Relaxed structures from a DFT study of these cases:
- B on Si's site with added H near the interface of amorphous SiO2 on amorphous InGaZnO4 (model 2)
- B on Si's site near the interface of amorphous SiO2 on amorphous InGaZnO4 (model 2)

They can include metastable forms and reference structures, such as a clean host or a free molecule. Learned potentials proposed many of the starting structures, and made any amorphous part.

A periodic cell (BGa20In20O150Si34Zn20, net moment 1 μB), relaxed in r2SCAN:
245
Lattice="11 0 0 0 11 0 0 0 26.7144" pbc="T T T"
In 8.346 5.71 0.018
O 6.973 1.405 0.142
In 10.995 9.04 0.087
Zn 9.015 1.164 0.23
O 3.536 9.063 0.164
O 7.247 3.898 0.509
Zn 10.72 3.522 0.613
O 6.699 6.86 0.733
O 6.827 9.446 0.903
Zn 5.888 0.113 0.954
O 9.739 10.567 1.018
Ga 2.553 10.53 1.121
Zn 2.663 7.574 1.247
O 9.765 7.864 1.36
Zn 2.358 2.573 1.709
O 3.959 6.252 1.695
O 4.24 0.048 1.81
O 9.531 2.413 1.779
O 1.449 9.191 1.827
O 1.011 4.087 2.014
O 9.056 5.336 2.059
O 1.642 0.868 2.175
Zn 10.709 6.539 2.337
In 8.496 9.246 2.299
Zn 10.583 0.761 2.437
In 7.893 3.439 2.582
In 5.723 6.666 2.593
O 1.487 6.843 2.942
O 3.522 3.336 2.974
In 2.84 5.26 3.196
O 6.607 2.023 3.402
O 7.467 7.649 3.46
Ga 4.568 10.269 3.483
O 6.751 5.075 3.638
Ga 1.609 8.597 3.648
O 8.942 10.859 3.565
O 3.517 8.776 3.729
In 0.069 3.632 3.806
Ga 8.494 5.989 3.814
O 6.375 10.195 3.76
Zn 4.811 2.412 4.023
O 0.156 1.653 4.249
Zn 1.925 0.861 4.284
O 9.143 4.064 4.393
O 4.435 6.272 4.42
O 10.074 6.719 4.416
O 3.87 0.635 4.513
Ga 7.343 0.682 4.465
O 0.885 10.029 4.627
Zn 10.094 0.094 5.149
O 1.542 4.663 5.082
Zn 6.888 8.678 5.13
Ga 5.731 5.155 5.326
Ga 3.709 7.732 5.457
O 1.776 7.798 5.548
O 4.567 3.658 5.606
O 8.657 1.337 5.683
O 5.031 9.029 5.966
Ga 2.763 3.646 6.14
In 0.23 6.345 6.14
O 6.631 6.745 6.129
O 8.327 9.57 6.09
O 6.202 0.972 6.232
O 2.344 1.831 6.263
In 9.043 3.282 6.423
O 7.045 4.236 6.394
In 4.319 0.073 6.529
Ga 1.085 9.49 6.476
O 10.982 0.001 6.917
O 3.955 6.696 7.031
O 9.538 5.332 7.112
Zn 7.874 0.404 7.326
Zn 6.145 2.714 7.26
Ga 7.728 5.814 7.321
O 2.685 9.905 7.272
Ga 0.885 1.515 7.411
O 10.886 3.052 7.438
Zn 5.552 7.755 7.501
O 10.861 8.341 7.453
Ga 9.035 8.847 7.594
O 2.796 4.138 7.904
O 8.019 2.298 8.126
O 1.056 6.11 8.194
Ga 2.959 5.985 8.376
O 8.182 7.413 8.363
O 4.423 0.641 8.589
Zn 0.056 4.495 8.754
O 8.359 10.14 8.786
Zn 3.343 2.523 8.861
O 5.383 3.092 8.986
O 5.398 8.762 9.049
O 1.676 1.45 9.075
O 7.183 5.243 9.055
Ga 0.645 7.836 9.242
In 3.523 9.74 9.197
O 2.557 7.768 9.559
Ga 8.584 2.703 9.822
O 4.171 5.793 9.808
Ga 8.7 6.169 9.823
Ga 5.645 4.67 9.921
O 9.958 1.512 10.118
O 0.476 9.589 10.052
Zn 9.791 10.577 10.066
O 9.472 4.384 10.17
O 10.306 7.079 10.231
In 6.992 8.93 10.332
In 5.276 1.369 10.443
Ga 0.682 1.988 10.506
O 3.684 2.676 10.831
O 1.015 3.826 10.787
O 7.329 2.149 11.084
O 3.469 10.616 11.08
Ga 3.699 7.103 11.151
O 7.866 7.103 11.19
O 6.057 10.629 11.297
O 8.682 9.723 11.524
Ga 2.702 3.929 11.652
O 5.916 4.752 11.742
In 1.55 10.119 11.762
O 5.309 7.895 11.874
Zn 10.545 4.646 11.956
O 0.9 1.112 12.085
O 2.977 5.693 12.23
In 9.642 7.952 12.256
O 2.715 8.286 12.301
In 7.55 0.364 12.5
Zn 6.934 3.395 12.668
O 10.785 6.307 12.824
In 6.686 6.415 12.797
In 4.392 9.684 12.799
Zn 1.458 7.067 13.185
O 0.288 9.058 13.31
O 6.139 1.872 13.45
O 2.533 3.421 13.41
O 8.073 4.725 13.549
O 10.324 3.46 13.624
O 9.04 0.735 13.745
O 8.161 7.612 13.838
O 2.4 10.514 13.818
In 0.91 2.07 13.907
O 5.709 10.519 14.166
In 3.435 5.061 14.266
O 5.255 6.214 14.397
Si 1.092 9.872 14.507
Si 9.139 4.049 14.615
Si 5.717 1.04 14.8
O 0.117 0.076 15.017
Si 9.452 0.083 15.146
O 2.158 6.514 15.069
O 4.228 1.5 15.285
Si 8.16 8.153 15.369
O 8.876 9.586 15.352
O 8.255 3.004 15.461
O 4.02 8.247 15.586
O 1.673 2.395 15.723
Si 5.282 7.227 15.7
O 9.825 5.002 15.761
O 6.593 8.12 15.813
O 1.42 8.922 15.765
O 6.764 1.248 15.998
Si 2.516 7.778 16.043
Si 3.193 2.37 16.144
O 3.841 3.973 16.135
O 9.133 0.984 16.408
B 8.025 1.904 16.438
O 8.911 7.272 16.481
O 5.046 6.213 16.937
Si 9.352 5.839 17.076
Si 4.617 4.73 17.41
O 2.562 7.512 17.62
O 3.179 1.944 17.691
O 7.974 2.42 17.79
O 5.862 3.858 17.827
O 8.144 5.099 17.851
O 10.502 6.134 18.18
O 0.751 0.769 18.42
Si 7.383 3.762 18.387
O 3.596 4.832 18.633
Si 2.023 1.756 18.797
Si 2.576 7.898 19.192
O 1.401 3.169 19.272
O 9.862 9.765 19.277
O 2.984 9.436 19.457
Si 10.85 0.045 19.571
Si 10.844 6.527 19.72
O 1.122 7.51 19.753
O 2.89 1.062 19.985
O 7.356 3.775 20.02
O 3.645 7.025 20.015
Si 3.806 5.431 20.133
O 9.926 1.123 20.378
O 0.143 5.138 20.523
O 9.695 7.414 20.463
Si 2.553 10.581 20.53
Si 9.296 8.977 20.624
O 0.956 10.49 20.638
Si 1.274 3.98 20.666
O 5.282 5.206 20.674
O 2.678 4.715 21.037
O 7.704 9.037 20.992
Si 6.528 4.387 21.273
Si 9.404 0.577 21.82
O 1 2.857 21.801
O 9.827 9.963 21.864
O 7.783 0.522 21.95
O 3.192 10.435 21.98
O 7.415 5.403 22.147
O 5.89 3.231 22.216
O 5.659 9.865 22.346
Si 7.25 9.993 22.253
O 10.052 1.51 22.968
Si 4.396 10.601 23.018
Si 0.476 2.258 23.194
O 4.842 1.111 23.351
O 9.648 4.952 23.383
O 8.82 7.357 23.355
Si 8.269 5.821 23.453
Si 5.31 2.63 23.577
O 7.841 9.68 23.744
O 1.394 1.204 24.041
O 3.967 3.38 24.167
O 0.505 3.475 24.249
O 0.944 6.012 24.294
Si 8.876 8.605 24.387
O 3.898 9.929 24.394
Si 10.791 4.887 24.494
O 6.458 2.776 24.73
O 7.526 5.56 24.839
O 3.216 7.362 24.825
O 10.305 9.125 24.863
Si 2.059 6.38 25.408
Si 4.008 8.669 25.387
O 5.59 8.322 25.466
Si 1.212 1.269 25.664
Si 3.471 3.526 25.698
O 8.173 8.082 25.794
O 2.766 4.962 25.916
O 10.221 4.906 26.038
O 10.791 1.833 26.207
O 2.387 2.368 26.252
Si 6.362 2.863 26.348
O 1.533 10.812 26.286
O 1.303 7.146 26.616
Si 6.752 8.213 26.551
O 4.765 3.163 26.654

A periodic cell (BGa20In20O150Si34Zn20, charge +2, net moment 1 μB), relaxed in r2SCAN:
245
Lattice="11 0 0 0 11 0 0 0 26.7144" pbc="T T T"
In 8.373 5.715 0.021
In 0.054 9.026 0.101
Zn 9.046 1.188 0.226
O 7.012 1.414 0.166
O 3.562 9.061 0.168
O 7.273 3.904 0.521
Zn 10.752 3.523 0.596
O 6.722 6.863 0.748
Zn 5.899 0.116 0.923
O 6.83 9.444 0.92
Ga 2.584 10.524 1.114
O 9.76 10.586 1.065
Zn 2.703 7.564 1.237
O 9.8 7.878 1.372
Zn 2.368 2.566 1.679
O 3.972 6.225 1.702
O 4.265 0.049 1.812
O 9.578 2.416 1.806
O 1.484 9.187 1.829
O 1.033 4.088 2.007
O 9.082 5.346 2.069
O 1.647 0.862 2.178
Zn 10.731 6.529 2.335
In 8.48 9.202 2.303
Zn 10.594 0.734 2.479
In 7.914 3.439 2.573
In 5.739 6.636 2.592
O 1.501 6.837 2.948
O 3.481 3.3 3.015
In 2.838 5.243 3.185
O 6.618 2.032 3.398
O 7.473 7.634 3.475
Ga 4.608 10.25 3.471
O 9.029 10.831 3.527
Ga 1.639 8.585 3.64
O 6.777 5.063 3.654
O 3.552 8.758 3.731
In 0.075 3.59 3.774
Ga 8.515 5.98 3.824
O 6.425 10.195 3.778
Zn 4.817 2.4 4.005
O 0.153 1.604 4.232
Zn 1.945 0.834 4.285
O 9.165 4.049 4.395
O 4.461 6.245 4.43
O 10.08 6.722 4.438
O 3.898 0.612 4.5
Ga 7.31 0.71 4.49
O 0.911 10.003 4.631
O 1.538 4.637 5.076
Zn 6.915 8.658 5.144
Zn 10.066 10.995 5.193
Ga 5.758 5.144 5.337
Ga 3.735 7.708 5.45
O 4.599 3.627 5.621
O 1.802 7.77 5.558
O 8.659 1.298 5.661
O 5.059 9.005 5.971
Ga 2.777 3.611 6.099
In 0.262 6.31 6.12
O 8.415 9.537 6.052
O 6.204 0.963 6.234
O 2.336 1.798 6.225
O 6.674 6.75 6.172
In 9.041 3.247 6.398
O 7.067 4.241 6.415
In 4.333 0.051 6.509
Ga 1.117 9.453 6.468
O 10.99 10.952 6.928
O 3.968 6.667 7.035
O 9.575 5.292 7.135
Zn 6.116 2.724 7.247
Zn 7.856 0.415 7.33
Ga 7.771 5.804 7.346
O 2.705 9.896 7.26
Ga 0.892 1.479 7.387
O 10.875 2.998 7.423
Zn 5.548 7.731 7.507
O 10.907 8.324 7.495
Ga 9.091 8.845 7.584
O 2.777 4.096 7.866
O 8.013 2.293 8.115
O 1.059 6.097 8.228
Ga 2.957 5.923 8.346
O 8.317 7.393 8.416
O 4.433 0.64 8.569
Zn 0.015 4.481 8.672
Zn 3.331 2.507 8.845
O 8.353 10.126 8.763
O 5.396 3.086 8.999
O 5.409 8.754 9.046
O 1.672 1.398 9.058
O 7.15 5.306 9.081
In 3.534 9.744 9.172
Ga 0.683 7.819 9.258
O 2.574 7.786 9.555
Ga 8.552 2.704 9.803
O 4.109 5.729 9.821
Ga 5.627 4.662 9.926
Ga 8.675 6.164 9.886
Zn 9.798 10.615 10.007
O 9.94 1.537 10.11
O 0.424 9.554 10.09
O 9.436 4.39 10.169
In 7.003 8.977 10.299
In 5.249 1.375 10.427
O 10.359 7.05 10.359
Ga 0.684 1.992 10.462
O 3.652 2.67 10.825
O 1.012 3.821 10.756
O 3.446 10.641 11.044
O 7.32 2.18 11.11
Ga 3.665 7.083 11.116
O 7.879 7.166 11.231
O 6.06 10.647 11.306
O 8.678 9.823 11.519
Ga 2.699 3.951 11.63
O 5.917 4.775 11.749
O 5.281 7.858 11.832
In 1.529 10.155 11.75
Zn 10.512 4.514 11.892
O 0.823 1.131 12.065
O 2.918 5.719 12.238
In 9.559 8.085 12.309
O 2.682 8.311 12.253
In 7.576 0.442 12.468
O 10.801 6.332 12.518
Zn 6.895 3.413 12.696
In 4.367 9.632 12.684
In 6.656 6.437 12.819
Zn 1.462 7.104 13.164
O 0.239 8.963 13.347
O 2.527 3.432 13.391
O 6.064 1.871 13.46
O 10.364 3.587 13.637
O 8.022 4.722 13.622
O 8.914 0.937 13.847
O 2.272 10.54 13.78
In 0.917 2.082 13.878
O 8.161 7.64 13.884
O 5.496 10.467 14.137
In 3.393 5.066 14.286
O 5.21 6.219 14.4
Si 1.007 9.87 14.512
Si 9.186 4.172 14.647
Si 5.442 0.988 14.677
O 0.009 0.071 14.973
O 2.071 6.541 15.018
Si 9.364 0.19 15.185
O 3.982 1.482 15.163
O 8.661 9.75 15.323
Si 8.1 8.248 15.401
O 8.507 3.066 15.608
O 3.964 8.204 15.636
O 1.546 2.528 15.724
O 9.827 5.248 15.7
Si 5.235 7.2 15.732
O 6.543 8.102 15.829
O 1.381 8.953 15.775
O 6.524 1.21 15.899
Si 3.071 2.396 16.13
O 3.849 3.934 16.139
Si 2.442 7.773 16.052
O 8.962 7.496 16.522
O 9.227 1.018 16.555
B 8.676 2.253 16.709
O 5.035 6.159 16.949
Si 9.379 6.033 17.068
Si 4.704 4.642 17.405
O 3.112 1.881 17.637
O 2.441 7.46 17.614
O 6.03 3.808 17.693
O 8.133 5.309 17.806
O 8.368 2.67 17.964
O 10.534 6.224 18.177
O 0.723 0.739 18.43
Si 7.487 3.947 18.41
O 3.76 4.658 18.685
Si 2.001 1.718 18.799
Si 2.556 7.866 19.187
O 1.401 3.145 19.256
O 9.856 9.737 19.308
O 2.98 9.4 19.448
Si 10.846 0.014 19.602
Si 10.846 6.529 19.751
O 1.142 7.482 19.84
O 3.676 6.97 19.895
O 2.898 1.027 19.959
O 7.357 3.956 20.018
Si 3.823 5.393 20.14
O 9.93 1.102 20.401
O 0.097 5.097 20.485
O 9.693 7.396 20.501
Si 2.563 10.551 20.526
Si 1.252 3.962 20.648
Si 9.296 8.96 20.665
O 0.967 10.466 20.651
O 5.247 5.248 20.819
O 2.637 4.732 21.004
O 7.707 9.018 21.03
Si 6.543 4.465 21.331
Si 9.407 0.565 21.848
O 0.997 2.847 21.793
O 9.834 9.951 21.896
O 7.787 0.513 21.968
O 3.208 10.427 21.976
O 5.986 3.241 22.237
O 7.435 5.489 22.18
Si 7.251 9.987 22.278
O 5.662 9.85 22.365
O 10.059 1.504 22.989
Si 4.407 10.609 23.018
Si 0.485 2.254 23.193
O 4.868 1.122 23.327
O 9.662 4.959 23.393
O 8.901 7.384 23.409
Si 8.308 5.862 23.481
Si 5.358 2.63 23.576
O 7.838 9.687 23.775
O 1.412 1.203 24.04
O 4.014 3.384 24.168
O 0.522 3.472 24.25
O 0.965 6.013 24.296
Si 8.893 8.644 24.423
O 3.912 9.953 24.408
Si 10.814 4.887 24.494
O 6.493 2.764 24.745
O 3.235 7.372 24.825
O 7.548 5.592 24.858
O 10.301 9.219 24.918
Si 2.086 6.379 25.401
Si 4.028 8.679 25.381
O 5.609 8.326 25.468
Si 1.234 1.266 25.659
Si 3.504 3.527 25.692
O 8.199 8.101 25.828
O 2.793 4.962 25.914
O 10.246 4.91 26.044
O 10.814 1.827 26.216
O 2.412 2.367 26.253
O 1.551 10.812 26.295
Si 6.388 2.865 26.357
O 1.33 7.143 26.619
Si 6.763 8.212 26.557
O 4.79 3.16 26.665

A periodic cell (BGa20In20O150Si34Zn20, charge -1), relaxed in r2SCAN:
245
Lattice="11 0 0 0 11 0 0 0 26.7144" pbc="T T T"
In 8.364 5.748 0.046
O 7.001 1.418 0.118
In 0.022 9.037 0.083
Zn 9.046 1.153 0.23
O 3.542 9.046 0.168
O 7.271 3.916 0.5
Zn 10.725 3.529 0.624
O 6.695 6.889 0.74
O 6.851 9.48 0.904
O 9.776 10.552 0.991
Zn 5.949 0.177 1.05
Ga 2.58 10.519 1.128
Zn 2.681 7.552 1.262
O 9.776 7.834 1.327
Zn 2.368 2.56 1.728
O 3.986 6.237 1.707
O 4.271 0.017 1.83
O 9.54 2.4 1.766
O 1.478 9.175 1.833
O 1.029 4.07 2.014
O 9.08 5.331 2.058
O 1.669 0.852 2.159
In 8.524 9.229 2.293
Zn 10.594 0.735 2.447
Zn 10.729 6.552 2.363
In 7.909 3.427 2.584
In 5.74 6.671 2.62
O 3.578 3.324 2.941
O 1.519 6.828 2.946
In 2.875 5.238 3.215
O 6.622 1.965 3.335
O 7.501 7.63 3.465
Ga 4.604 10.235 3.508
O 8.973 10.817 3.546
O 6.772 5.058 3.628
Ga 1.674 8.577 3.664
O 3.58 8.724 3.73
In 0.102 3.615 3.822
Ga 8.524 5.969 3.825
O 6.413 10.164 3.771
Zn 4.834 2.364 4.02
O 0.19 1.631 4.217
Zn 1.963 0.826 4.297
O 9.169 4.067 4.377
O 4.46 6.248 4.445
O 10.107 6.713 4.42
O 3.918 0.595 4.537
Ga 7.386 0.664 4.456
O 0.976 10.007 4.638
O 1.587 4.645 5.064
Zn 10.119 0.091 5.151
Zn 6.933 8.665 5.154
Ga 5.763 5.124 5.328
Ga 3.753 7.693 5.507
O 8.678 1.363 5.633
O 4.59 3.635 5.564
O 1.832 7.769 5.569
O 5.068 8.992 5.997
Ga 2.796 3.596 6.119
O 6.662 6.739 6.116
O 8.355 9.584 6.122
O 6.23 0.952 6.227
O 2.365 1.788 6.201
In 0.271 6.349 6.16
In 9.079 3.269 6.413
O 7.08 4.229 6.379
Ga 1.143 9.492 6.497
In 4.383 0.04 6.585
O 0.018 10.977 6.916
O 9.575 5.337 7.1
O 4.01 6.654 7.095
Zn 7.931 0.416 7.313
Zn 6.211 2.684 7.278
Ga 7.759 5.809 7.304
O 2.741 9.877 7.316
Ga 0.92 1.502 7.373
O 10.962 3.068 7.36
Zn 5.601 7.734 7.541
O 10.917 8.327 7.468
Ga 9.104 8.86 7.606
O 2.814 4.042 7.883
O 8.086 2.298 8.085
O 1.131 6.113 8.217
O 8.211 7.428 8.343
Ga 3.01 5.841 8.381
O 4.567 0.564 8.691
Zn 0.105 4.478 8.725
Zn 3.49 2.403 8.85
O 8.432 10.141 8.821
O 5.396 3.08 8.938
O 1.766 1.392 8.996
O 7.165 5.275 9.027
O 5.428 8.716 9.108
Ga 0.677 7.829 9.288
In 3.571 9.761 9.265
O 2.592 7.806 9.672
Ga 8.593 2.675 9.805
Ga 8.698 6.151 9.807
Ga 5.682 4.582 9.922
O 4.075 5.617 9.925
O 10.034 1.538 9.966
O 9.5 4.379 10.121
O 0.512 9.575 10.096
Zn 9.847 10.625 10.149
O 10.312 7.042 10.223
In 7.118 8.965 10.237
Ga 0.757 2.018 10.373
O 1.131 3.856 10.63
In 5.356 1.329 10.781
O 3.695 2.591 10.814
O 7.324 2.136 10.996
O 7.801 7.083 11.146
Ga 3.576 7.089 11.181
O 3.526 10.636 11.186
Ga 2.834 3.993 11.525
O 6.184 10.442 11.539
O 8.786 9.623 11.562
O 6.033 4.537 11.732
Zn 10.708 4.694 11.809
In 1.546 10.141 11.835
O 0.855 1.116 11.929
O 5.199 7.745 11.897
O 2.803 5.742 12.24
In 9.565 7.824 12.295
O 2.69 8.387 12.457
Zn 7.21 3.049 12.736
In 6.521 6.247 12.691
In 4.494 9.576 12.745
O 10.795 6.299 12.823
In 7.602 10.516 13.119
O 5.725 1.925 13.283
O 2.761 3.38 13.286
Zn 1.356 7.215 13.273
O 10.754 3.57 13.444
O 0.159 9.099 13.357
In 1.23 2.003 13.742
O 8.617 1.117 13.756
O 8.214 4.212 13.837
O 8.047 7.079 13.799
O 1.962 10.859 13.935
In 3.207 5.084 14.277
O 5.587 10.554 14.27
O 5.047 6.155 14.358
Si 9.613 3.903 14.584
Si 0.729 10.028 14.59
Si 5.433 1.159 14.661
O 8.498 9.396 14.668
O 10.721 0.174 15.142
O 1.993 6.589 15.126
Si 9.329 1.023 15.201
O 3.945 1.465 15.234
Si 8.004 7.966 15.167
O 9.638 2.576 15.546
O 3.884 8.296 15.519
Si 5.098 7.206 15.613
O 1.56 2.608 15.65
O 10.002 5.074 15.682
O 6.45 8.022 15.668
O 1.276 9.059 15.778
O 6.367 1.631 15.934
Si 2.371 7.901 16.027
Si 3.046 2.437 16.136
O 3.768 3.988 16.148
O 8.406 0.544 16.45
O 8.79 7.25 16.399
B 7.451 1.478 16.76
O 4.856 6.281 16.921
Si 9.372 5.835 16.956
Si 4.525 4.781 17.392
O 2.465 7.645 17.608
O 3.046 1.947 17.661
O 8.257 4.889 17.684
O 5.83 3.994 17.79
O 7.666 2.252 17.875
O 10.418 6.226 18.148
Si 7.32 3.755 18.35
O 0.66 0.79 18.441
O 3.546 4.816 18.655
Si 1.934 1.78 18.803
Si 2.512 7.942 19.191
O 1.324 3.196 19.273
O 9.817 9.778 19.306
O 2.935 9.468 19.506
Si 10.791 0.06 19.61
Si 10.777 6.561 19.691
O 1.067 7.531 19.763
O 2.827 1.1 19.98
O 7.315 3.858 19.978
O 3.594 7.043 19.974
Si 3.748 5.451 20.138
O 9.858 1.137 20.405
O 0.065 5.162 20.484
O 9.637 7.429 20.471
Si 9.246 8.989 20.649
Si 2.508 10.627 20.558
Si 1.2 4.013 20.663
O 5.216 5.229 20.713
O 0.91 10.536 20.677
O 2.6 4.758 21.037
O 7.657 9.058 21.013
Si 6.495 4.422 21.267
O 0.931 2.885 21.794
Si 9.359 0.589 21.857
O 9.784 9.975 21.885
O 7.738 0.537 21.984
O 3.168 10.508 22
O 5.897 3.228 22.19
O 7.395 5.414 22.153
Si 7.213 10.003 22.287
O 5.622 9.866 22.366
O 10.024 1.518 22.993
Si 4.375 10.627 23.043
Si 0.451 2.273 23.204
O 8.787 7.383 23.342
O 4.859 1.125 23.37
O 9.651 4.989 23.379
Si 8.259 5.84 23.46
Si 5.333 2.647 23.574
O 7.824 9.697 23.766
O 1.388 1.22 24.027
O 3.992 3.404 24.153
O 0.492 3.493 24.247
O 0.958 6.02 24.289
Si 8.869 8.616 24.396
O 3.872 9.94 24.404
Si 10.791 4.91 24.499
O 6.49 2.802 24.711
O 3.238 7.365 24.811
O 7.538 5.577 24.853
O 10.308 9.116 24.852
Si 2.08 6.385 25.4
Si 4.015 8.675 25.392
O 5.602 8.355 25.46
Si 1.236 1.271 25.662
Si 3.495 3.531 25.69
O 8.171 8.094 25.798
O 2.787 4.968 25.903
O 10.226 4.922 26.039
O 10.819 1.841 26.2
O 2.416 2.369 26.226
Si 6.396 2.88 26.336
O 1.567 10.813 26.272
O 4.795 3.17 26.631
O 1.329 7.151 26.607
Si 6.753 8.244 26.563

A periodic cell (BGa20In20O150Si34Zn20, charge -1), relaxed in r2SCAN:
245
Lattice="11 0 0 0 11 0 0 0 26.7144" pbc="T T T"
In 8.355 5.721 0.027
O 6.98 1.404 0.131
In 0.001 9.035 0.077
Zn 9.025 1.155 0.226
O 3.536 9.059 0.152
O 7.253 3.901 0.498
Zn 10.718 3.517 0.617
O 6.699 6.87 0.726
O 6.833 9.457 0.895
Zn 5.908 0.134 0.999
O 9.755 10.556 0.992
Ga 2.553 10.528 1.116
Zn 2.667 7.57 1.246
O 9.761 7.847 1.336
Zn 2.348 2.566 1.723
O 3.965 6.25 1.688
O 4.239 0.041 1.808
O 9.523 2.406 1.767
O 1.453 9.183 1.816
O 1.005 4.08 2.016
O 9.054 5.333 2.056
O 1.635 0.861 2.157
Zn 10.707 6.544 2.346
In 8.507 9.245 2.288
Zn 10.566 0.747 2.448
In 7.891 3.438 2.582
In 5.724 6.671 2.594
O 3.546 3.345 2.938
O 1.492 6.839 2.932
In 2.847 5.257 3.199
O 6.595 2.011 3.367
O 7.47 7.648 3.452
Ga 4.563 10.27 3.49
O 8.934 10.85 3.541
O 6.747 5.074 3.633
Ga 1.619 8.592 3.646
O 3.526 8.765 3.712
In 0.068 3.634 3.817
Ga 8.492 5.984 3.818
O 6.37 10.203 3.753
Zn 4.807 2.41 4.022
O 0.159 1.654 4.236
Zn 1.914 0.845 4.284
O 9.137 4.072 4.387
O 4.436 6.276 4.413
O 10.078 6.719 4.405
O 3.859 0.64 4.505
Ga 7.354 0.688 4.452
O 0.913 10.027 4.617
O 1.546 4.66 5.075
Zn 6.889 8.69 5.121
Zn 10.077 0.109 5.157
Ga 5.724 5.155 5.328
Ga 3.71 7.733 5.458
O 1.78 7.789 5.542
O 4.548 3.667 5.582
O 8.636 1.375 5.66
O 5.028 9.033 5.955
Ga 2.758 3.644 6.149
In 0.224 6.351 6.147
O 6.633 6.751 6.115
O 8.328 9.578 6.078
O 6.181 0.979 6.232
O 2.345 1.828 6.274
In 9.04 3.284 6.431
O 7.029 4.239 6.398
In 4.308 0.088 6.532
Ga 1.085 9.5 6.469
O 10.988 10.998 6.924
O 3.965 6.691 7.024
O 9.527 5.34 7.091
Zn 7.875 0.422 7.307
Zn 6.159 2.706 7.28
Ga 7.721 5.819 7.317
O 2.691 9.894 7.266
Ga 0.879 1.514 7.421
O 10.9 3.067 7.432
O 10.86 8.339 7.438
Zn 5.558 7.763 7.492
Ga 9.034 8.857 7.584
O 2.798 4.144 7.908
O 8.041 2.304 8.133
O 1.055 6.108 8.191
Ga 2.964 5.994 8.376
O 8.177 7.422 8.352
O 4.416 0.645 8.595
Zn 0.085 4.482 8.782
O 8.362 10.152 8.77
Zn 3.337 2.525 8.87
O 5.387 3.094 8.996
O 5.399 8.761 9.045
O 1.668 1.449 9.084
O 7.183 5.254 9.053
Ga 0.646 7.841 9.234
In 3.526 9.745 9.195
O 2.558 7.767 9.545
Ga 8.586 2.706 9.829
O 4.183 5.803 9.802
Ga 8.703 6.174 9.815
Ga 5.649 4.668 9.928
O 0.48 9.594 10.046
O 9.959 1.514 10.134
Zn 9.791 10.58 10.057
O 9.472 4.39 10.169
O 10.303 7.091 10.214
In 6.995 8.935 10.323
In 5.28 1.388 10.446
Ga 0.684 1.984 10.521
O 3.672 2.672 10.843
O 1.004 3.829 10.789
O 7.331 2.159 11.091
Ga 3.711 7.1 11.148
O 3.466 10.61 11.08
O 7.868 7.106 11.183
O 6.059 10.636 11.283
O 8.681 9.721 11.506
Ga 2.69 3.921 11.661
O 5.912 4.751 11.75
In 1.55 10.119 11.763
O 5.315 7.896 11.873
Zn 10.513 4.644 11.975
O 0.917 1.116 12.1
O 2.984 5.688 12.225
In 9.643 7.957 12.25
O 2.716 8.278 12.288
In 7.547 0.367 12.5
Zn 6.944 3.4 12.694
O 10.783 6.315 12.814
In 6.705 6.415 12.796
In 4.396 9.686 12.792
Zn 1.461 7.057 13.165
O 0.291 9.061 13.306
O 6.145 1.862 13.448
O 2.508 3.433 13.424
O 8.103 4.766 13.501
O 10.306 3.456 13.633
O 9.079 0.692 13.702
O 8.158 7.653 13.837
O 2.417 10.491 13.819
In 0.882 2.078 13.926
O 5.718 10.509 14.154
In 3.449 5.062 14.255
O 5.265 6.22 14.396
Si 1.099 9.868 14.504
Si 9.104 4.048 14.618
Si 5.742 1.028 14.809
O 0.134 0.075 15.017
Si 9.462 0.102 15.138
O 2.167 6.51 15.062
O 4.245 1.495 15.28
O 8.165 3.022 15.392
Si 8.164 8.178 15.374
O 8.88 9.611 15.39
O 4.023 8.249 15.588
O 1.686 2.378 15.732
Si 5.289 7.233 15.698
O 9.812 5.003 15.755
O 6.596 8.127 15.824
O 1.419 8.915 15.764
O 6.781 1.185 16.008
Si 2.519 7.773 16.034
Si 3.209 2.364 16.135
O 3.848 3.973 16.128
O 9.174 1.06 16.357
B 8.018 1.934 16.391
O 8.914 7.284 16.479
O 5.046 6.217 16.935
Si 9.343 5.842 17.061
Si 4.619 4.732 17.402
O 2.563 7.505 17.613
O 3.2 1.947 17.688
O 7.975 2.433 17.761
O 5.857 3.865 17.838
O 8.133 5.123 17.855
O 10.501 6.133 18.168
O 0.766 0.766 18.408
Si 7.391 3.763 18.368
O 3.594 4.838 18.625
Si 2.037 1.756 18.783
Si 2.578 7.893 19.181
O 1.409 3.166 19.263
O 9.872 9.765 19.264
O 2.984 9.433 19.445
Si 10.859 0.047 19.556
Si 10.845 6.523 19.703
O 1.125 7.503 19.746
O 2.898 1.06 19.977
O 7.363 3.776 20.009
O 3.649 7.026 20.011
Si 3.809 5.43 20.124
O 9.934 1.124 20.363
O 0.143 5.135 20.51
O 9.701 7.415 20.452
Si 2.558 10.58 20.517
Si 9.303 8.978 20.609
O 0.961 10.493 20.629
Si 1.277 3.979 20.654
O 5.282 5.203 20.673
O 2.679 4.716 21.028
O 7.711 9.039 20.978
Si 6.533 4.381 21.259
Si 9.41 0.578 21.804
O 1.004 2.857 21.791
O 9.832 9.965 21.849
O 7.789 0.524 21.934
O 3.202 10.428 21.965
O 7.414 5.393 22.147
O 5.895 3.223 22.203
Si 7.26 9.994 22.241
O 5.668 9.864 22.337
O 10.055 1.51 22.953
Si 4.402 10.597 23.008
Si 0.48 2.259 23.184
O 4.846 1.108 23.34
O 8.808 7.357 23.343
O 9.652 4.957 23.379
Si 8.268 5.819 23.452
Si 5.317 2.626 23.568
O 7.855 9.687 23.729
O 1.397 1.204 24.03
O 3.975 3.377 24.157
O 0.507 3.476 24.236
O 0.952 6.008 24.286
Si 8.88 8.603 24.378
O 3.899 9.922 24.378
Si 10.795 4.887 24.491
O 6.467 2.773 24.718
O 7.535 5.561 24.843
O 3.226 7.357 24.812
O 10.315 9.106 24.845
Si 2.069 6.377 25.399
Si 4.012 8.668 25.38
O 5.595 8.329 25.455
Si 1.218 1.268 25.657
Si 3.479 3.521 25.69
O 8.171 8.092 25.783
O 2.776 4.959 25.904
O 10.226 4.904 26.033
O 10.799 1.835 26.194
O 2.394 2.366 26.238
Si 6.373 2.863 26.339
O 1.544 10.81 26.269
Si 6.753 8.223 26.547
O 4.775 3.16 26.64
O 1.313 7.143 26.604
